Relaxed structures from a DFT study of a free-standing 0.67 nm thick (112) film of TaAs (I41md); 6 atomic layers, unlike faces with the top one Ta-terminated

They can include metastable forms, forms that only their symmetry keeps from distorting, and reference structures, such as a clean host or a free molecule. Many lattices were held, and may come from another functional.

A film (6 As and 6 Ta atoms), relaxed in PBEsol:
12
Lattice="4.8713 0 0 0 6.3454 0 0 0 19.9" pbc="T T F"
As 3.806 2.106 7.398
As 2.283 5.278 7.398
Ta 1.372 1.231 8.025
Ta 4.717 4.403 8.025
As 1.3 3.154 9.663
As 4.789 6.327 9.663
Ta 3.729 2.294 10.211
Ta 2.36 5.466 10.211
Ta 0.097 0.053 12.115
Ta 1.121 3.226 12.115
As 2.492 0.971 12.288
As 3.597 4.143 12.288

A film (6 As and 6 Ta atoms), relaxed in r2SCAN:
12
Lattice="4.8713 0 0 0 6.3454 0 0 0 19.9" pbc="T T F"
As 3.885 2.057 7.318
As 2.204 5.23 7.318
Ta 1.474 1.188 8.059
Ta 4.615 4.361 8.059
As 4.788 0.009 9.669
As 1.302 3.182 9.669
Ta 3.725 2.322 10.203
Ta 2.364 5.495 10.203
Ta 0.063 0.082 12.117
Ta 1.155 3.255 12.117
As 2.46 0.978 12.334
As 3.629 4.15 12.334

A film (6 As and 6 Ta atoms, net moment 0.1 μB), relaxed in r2SCAN:
12
Lattice="4.8713 0 0 0 6.3454 0 0 0 19.9" pbc="T T F"
As 3.836 2.101 7.344
As 2.253 5.274 7.344
Ta 1.398 1.234 8.025
Ta 4.691 4.407 8.025
As 1.283 3.168 9.686
As 4.806 6.341 9.686
Ta 3.709 2.299 10.197
Ta 2.381 5.472 10.197
Ta 0.071 0.048 12.141
Ta 1.147 3.221 12.141
As 2.478 0.957 12.308
As 3.611 4.13 12.308
